Relaxed crystal structures

ScO(OH) (Cmc21), relaxed in r2SCAN+D4:
{"group": "Cmc2_1", "cell": {"a": 3.243, "b": 12.887, "c": 4.019}, "sites": [["Sc", "4a", 0, 0.1759, 0], ["O", "4a", 0, 0.2151, 0.5007], ["O", "4a", 0, 0.4302, 0.5034], ["H", "4a", 0, 0.4837, 0.6795]]}

Ag2O3 (Fdd2), no spin, relaxed in r2SCAN+D4:
{"group": "Fdd2", "cell": {"a": 12.894, "b": 10.478, "c": 3.645}, "sites": [["Ag", "16b", 0.0466, 0.1322, 0], ["O", "16b", 0.1677, 0.0174, 0.1325], ["O", "8a", 0, 0, 0.6586]]}

ScO(OH) (P63mc), no spin, relaxed in r2SCAN+D4:
{"group": "P6_3mc", "cell": {"a": 3.209, "c": 9.365}, "sites": [["Sc", "2a", 0, 0, 0], ["O", "2b", "1/3", "2/3", 0.0951], ["O", "2b", "1/3", "2/3", 0.3764], ["H", "2b", "1/3", "2/3", 0.2699]]}

VO(OH) (Cmc21), relaxed in r2SCAN+D4:
{"group": "Cmc2_1", "cell": {"a": 3.023, "b": 12.37, "c": 3.898}, "sites": [["V", "4a", 0, 0.1799, 0], ["O", "4a", 0, 0.2074, 0.4964], ["O", "4a", 0, 0.4271, 0.494], ["H", "4a", 0, 0.4826, 0.6774]]}

SbO(OH) (Cmc21), relaxed in r2SCAN+D4:
{"group": "Cmc2_1", "cell": {"a": 3.121, "b": 8.932, "c": 8.363}, "sites": [["Sb", "4a", 0, 0.2588, 0], ["O", "4a", 0, 0.6303, 0.0631], ["O", "4a", 0, 0.645, 0.7139], ["H", "4a", 0, 0.5372, 0.6946]]}
